Relaxed crystal structures

CuPtO3 (P-1), relaxed in r2SCAN+U:
{"group": "P-1", "cell": {"a": 5.571, "b": 5.253, "c": 5.851, "alpha": 57.89, "beta": 52.22, "gamma": 56.84}, "sites": [["Cu", "2i", 0.3714, 0.3405, 0.3628], ["Pt", "2i", 0.1537, 0.1616, 0.1625], ["O", "2i", 0.5467, 0.961, 0.2261], ["O", "2i", 0.225, 0.5824, 0.9282], ["O", "2i", 0.9445, 0.254, 0.5518]]}
